Relaxed structures: Pn-3m SiC2N4(100) on P21/c Ba3P14(010)

3 cells of SiC2N4(100) on 2 of Ba3P14(010), with [010] along [100]; the film is strained by +0.4% and −1.6% in the plane and +1.8% along its normal. The learned potential PET-MAD placed the film on the substrate, for up to three pairs of terminations. DFT then relaxed up to 6 Å on each side of the interface, with the rest of the substrate held and the rest of the film rigid, and the same atoms of each slab alone.

The interface (18 Ba, 36 C, 72 N, 84 P and 18 Si atoms), relaxed in r2SCAN+rVV10:
228
Lattice="6.5364 0 0 -0.1574 19.9707 0 0 0 53.76" pbc="T T F"
P 4.263 3.497 7.294
P 4.184 13.482 7.294
P 5.754 2.147 8.178
P 5.675 12.132 8.178
P 4.533 0.358 8.525
P 4.455 10.344 8.525
P 2.745 3.337 8.784
P 2.666 13.323 8.784
Ba 4.973 5.82 9.305
Ba 4.895 15.806 9.305
P 2.938 1.266 9.62
P 2.86 11.251 9.62
P 5.939 3.013 10.218
P 5.86 12.998 10.218
P 3.857 2.959 10.793
P 3.779 12.944 10.793
Ba 6.534 0.029 11.03
Ba 6.456 10.014 11.03
P 2.52 6.875 11.076
P 2.441 16.861 11.076
P 0.498 6.824 11.782
P 0.42 16.809 11.782
P 3.567 8.584 12.072
P 3.488 18.57 12.072
P 3.822 6.453 12.874
P 3.743 16.438 12.874
Ba 1.342 3.729 12.951
Ba 1.263 13.714 12.951
P 2.104 9.506 13.354
P 2.025 19.491 13.354
P 0.879 7.731 13.758
P 0.8 17.717 13.758
P 5.725 1.393 13.893
P 5.646 11.378 13.893
P 2.417 6.385 14.526
P 2.339 16.37 14.526
P 4.187 2.739 14.662
P 4.108 12.724 14.662
P 5.412 4.513 15.066
P 5.333 14.499 15.066
P 0.589 1.471 15.535
Ba 4.557 8.749 15.499
P 0.51 11.456 15.535
Ba 4.478 18.734 15.499
P 0.321 3.589 16.356
P 0.243 13.575 16.356
P 3.825 1.83 16.631
P 3.746 11.816 16.631
P 5.85 1.869 17.351
P 5.771 11.854 17.351
Ba 3.229 4.993 17.459
Ba 3.15 14.978 17.459
P 0.608 8.117 17.566
P 0.529 18.102 17.566
P 2.633 8.155 18.286
P 2.554 18.14 18.286
P 6.137 6.396 18.561
P 6.058 16.381 18.561
Ba 1.901 1.236 19.418
P 5.869 8.515 19.382
Ba 1.822 11.222 19.418
P 5.79 18.5 19.382
P 1.046 5.472 19.851
P 0.967 15.457 19.851
P 2.271 7.247 20.255
P 2.192 17.232 20.255
P 4.04 3.6 20.39
P 3.962 13.585 20.39
P 0.733 8.593 21.023
P 0.654 18.578 21.023
P 5.579 2.254 21.159
P 5.5 12.239 21.159
P 4.275 10.462 21.626
P 4.345 0.504 21.673
Ba 5.101 6.253 21.92
P 2.54 13.527 22.019
Ba 5.098 16.22 21.968
P 2.68 3.612 22.07
P 2.824 11.424 22.898
P 2.95 1.519 22.959
P 6.057 3.199 23.088
P 5.848 13.256 23.095
P 4.052 3.269 23.847
P 3.808 13.204 23.837
P 2.533 7.327 23.931
Ba 0.116 0.02 23.992
Ba 6.328 10.333 24.19
P 2.898 16.603 24.362
P 0.49 7.141 24.546
P 0.804 16.811 24.803
P 3.588 8.697 25.404
P 4.027 18.213 25.423
P 3.797 6.422 25.616
N 5.624 11.828 26.29
Ba 1.201 13.623 26.293
P 3.958 16.147 26.307
N 0.021 1.511 26.363
P 2.345 19.196 26.376
Ba 2.382 2.644 26.588
P 1.008 7.744 26.555
P 2.18 9.482 26.805
C 4.587 12.201 26.78
P 2.174 5.885 26.937
P 0.99 17.522 26.879
C 5.571 1.301 26.999
N 3.52 12.601 27.289
N 4.502 1.179 27.632
N 6.262 7.866 27.575
P 2.437 16.226 27.819
C 5.503 7.189 28.239
Si 3.414 19.855 28.248
Si 3.239 5.807 28.906
N 3.549 4.101 28.967
N 4.755 6.596 28.972
N 2.369 0.79 29.084
Si 3.469 13.049 29.066
N 1.63 13.264 29.113
N 4.272 18.858 29.268
C 4.497 3.563 29.539
N 3.525 11.355 29.702
C 0.993 14.056 29.778
C 4.573 17.793 29.777
C 4.377 10.534 29.871
C 1.594 1.002 29.987
N 5.44 3.007 30.016
N 5.234 9.653 29.998
N 2.263 6.256 30.188
N 4.878 16.768 30.309
N 0.385 14.891 30.405
C 1.483 7.152 30.489
N 0.715 7.991 30.828
N 0.826 1.246 30.886
Si 6.026 9.063 31.341
Si 5.859 15.797 31.309
Si 6.166 2.319 31.408
N 0.301 3.609 32.24
N 0.248 10.266 32.24
N 0.196 16.923 32.24
N 5.009 1.472 32.257
N 4.956 8.129 32.257
N 4.904 14.786 32.257
C 4.303 0.886 33.036
C 0.993 4.217 33.008
C 4.251 7.543 33.036
C 0.941 10.873 33.008
C 4.198 14.2 33.036
C 0.888 17.53 33.008
N 3.599 0.286 33.803
N 1.688 4.822 33.782
N 3.546 6.943 33.803
N 1.635 11.479 33.782
N 3.494 13.6 33.803
N 1.583 18.136 33.782
Si 2.617 5.873 34.72
Si 2.565 12.53 34.72
Si 2.512 19.187 34.72
N 1.745 0.283 35.643
N 3.531 4.799 35.647
N 1.692 6.939 35.643
N 3.478 11.456 35.647
N 1.64 13.596 35.643
N 3.426 18.113 35.647
C 1.036 0.889 36.399
C 4.256 4.2 36.397
C 0.983 7.546 36.399
C 4.204 10.857 36.397
C 0.931 14.203 36.399
C 4.151 17.514 36.397
N 4.975 3.593 37.145
N 4.923 10.25 37.145
N 4.87 16.907 37.145
N 0.311 1.481 37.158
N 0.259 8.138 37.158
N 0.206 14.795 37.158
Si 5.913 2.542 38.077
Si 5.861 9.199 38.077
Si 5.808 15.856 38.077
N 5.009 1.472 39.015
N 0.301 3.609 38.998
N 4.956 8.129 39.015
N 0.248 10.266 38.998
N 4.904 14.786 39.015
N 0.196 16.923 38.998
C 4.303 0.886 39.794
C 0.993 4.217 39.766
C 4.251 7.543 39.794
C 0.941 10.873 39.766
C 4.198 14.2 39.794
C 0.888 17.53 39.766
N 1.688 4.822 40.54
N 1.635 11.479 40.54
N 1.583 18.136 40.54
N 3.599 0.286 40.56
N 3.546 6.943 40.56
N 3.494 13.6 40.56
Si 2.556 5.931 41.433
Si 2.504 12.588 41.433
Si 2.451 19.244 41.433
N 1.509 0.235 42.301
N 1.456 6.892 42.301
N 1.404 13.549 42.301
N 3.513 5.044 42.529
N 3.46 11.701 42.529
N 3.408 18.358 42.529
C 4.516 4.425 42.734
C 4.463 11.082 42.734
C 4.411 17.739 42.734
C 1.36 1.269 42.881
N 5.488 3.707 42.903
C 1.307 7.926 42.881
N 5.436 10.364 42.903
C 1.255 14.583 42.881
N 5.383 17.021 42.903
N 1.239 2.309 43.499
N 1.187 8.966 43.499
N 1.135 15.623 43.499
Si 0.389 3.71 43.758
Si 0.337 10.367 43.758
Si 0.284 17.024 43.758
N 0.747 4.915 44.731
N 0.694 11.572 44.731
N 0.642 18.229 44.731
C 1.663 5.222 45.608
C 1.61 11.879 45.608
C 1.558 18.536 45.608
N 2.428 5.571 46.425
N 2.375 12.228 46.425
N 2.323 18.884 46.425

The strained slab of Pn-3m SiC2N4(100) alone (36 C, 72 N and 18 Si atoms), relaxed in r2SCAN+rVV10:
126
Lattice="6.5364 0 0 -0.1574 19.9707 0 0 0 33.6" pbc="T T F"
N 0.566 1.29 7.236
C 5.975 1.351 7.538
N 6.358 6.88 7.5
N 4.738 1.483 7.936
C 5.271 7.124 7.853
N 0.56 12.93 8.047
C 6.024 13.402 8.027
N 4.887 14.028 8.017
N 4.09 7.471 8.284
Si 3.87 0.341 8.643
N 4.183 18.718 8.76
Si 3.565 13.807 8.896
N 2.482 15.053 9.046
Si 3.041 6.551 9.072
N 3.274 4.966 9.549
N 2.549 0.637 9.571
C 4.541 17.877 9.554
C 1.456 15.138 9.7
N 1.72 7.17 9.828
C 4.245 4.297 9.858
C 0.915 8.072 9.907
C 1.598 1.259 9.989
N 3.337 12.59 10.023
N 0.101 8.942 10.05
N 5.158 3.598 10.182
C 3.999 11.617 10.349
N 0.453 15.267 10.338
N 4.859 17.011 10.319
N 0.658 1.784 10.502
N 4.558 10.636 10.732
Si 6.111 2.787 11.301
Si 5.8 9.662 11.321
Si 5.932 16.158 11.299
N 5.119 1.788 12.226
N 0.411 3.926 12.209
N 5.066 8.445 12.226
N 0.358 10.583 12.209
N 5.014 15.102 12.226
N 0.306 17.239 12.209
C 4.413 1.202 13.005
C 1.103 4.533 12.977
C 4.361 7.859 13.005
C 1.051 11.19 12.977
C 4.308 14.516 13.005
C 0.998 17.847 12.977
N 3.709 0.603 13.772
N 1.798 5.139 13.751
N 3.656 7.26 13.772
N 1.745 11.796 13.751
N 3.604 13.917 13.772
N 1.693 18.453 13.751
Si 2.727 6.189 14.689
Si 2.675 12.846 14.689
Si 2.622 19.503 14.689
N 1.855 0.599 15.612
N 3.641 5.115 15.616
N 1.803 7.256 15.612
N 3.588 11.772 15.616
N 1.75 13.913 15.612
N 3.536 18.429 15.616
C 1.146 1.206 16.368
C 4.366 4.517 16.366
C 1.093 7.863 16.368
C 4.314 11.174 16.366
C 1.041 14.52 16.368
C 4.261 17.831 16.366
N 0.421 1.798 17.127
N 5.085 3.91 17.114
N 0.369 8.455 17.127
N 5.033 10.567 17.114
N 0.316 15.112 17.127
N 4.98 17.224 17.114
Si 6.023 2.858 18.046
Si 5.971 9.515 18.046
Si 5.918 16.172 18.046
N 5.119 1.788 18.984
N 0.411 3.926 18.967
N 5.066 8.445 18.984
N 0.358 10.583 18.967
N 5.014 15.102 18.984
N 0.306 17.239 18.967
C 1.103 4.533 19.735
C 1.051 11.19 19.735
C 0.998 17.847 19.735
C 4.413 1.202 19.763
C 4.361 7.859 19.763
C 4.308 14.516 19.763
N 3.709 0.603 20.529
N 1.798 5.139 20.509
N 3.656 7.26 20.529
N 1.745 11.796 20.509
N 3.604 13.917 20.529
N 1.693 18.453 20.509
Si 2.666 6.247 21.402
Si 2.614 12.904 21.402
Si 2.561 19.561 21.402
N 1.619 0.552 22.27
N 1.566 7.209 22.27
N 1.514 13.866 22.27
N 3.623 5.36 22.498
N 3.57 12.017 22.498
N 3.518 18.674 22.498
C 4.626 4.742 22.703
C 4.573 11.398 22.703
C 4.521 18.055 22.703
C 1.47 1.586 22.85
N 5.598 4.024 22.872
C 1.417 8.243 22.85
N 5.546 10.681 22.872
C 1.365 14.9 22.85
N 5.494 17.338 22.872
N 1.349 2.626 23.468
N 1.297 9.283 23.468
N 1.244 15.939 23.468
Si 0.499 4.026 23.727
Si 0.447 10.683 23.727
Si 0.394 17.34 23.727
N 0.857 5.231 24.7
N 0.804 11.888 24.7
N 0.752 18.545 24.7
C 1.773 5.539 25.577
C 1.72 12.196 25.577
C 1.668 18.853 25.577
N 2.538 5.887 26.394
N 2.485 12.544 26.394
N 2.433 19.201 26.394
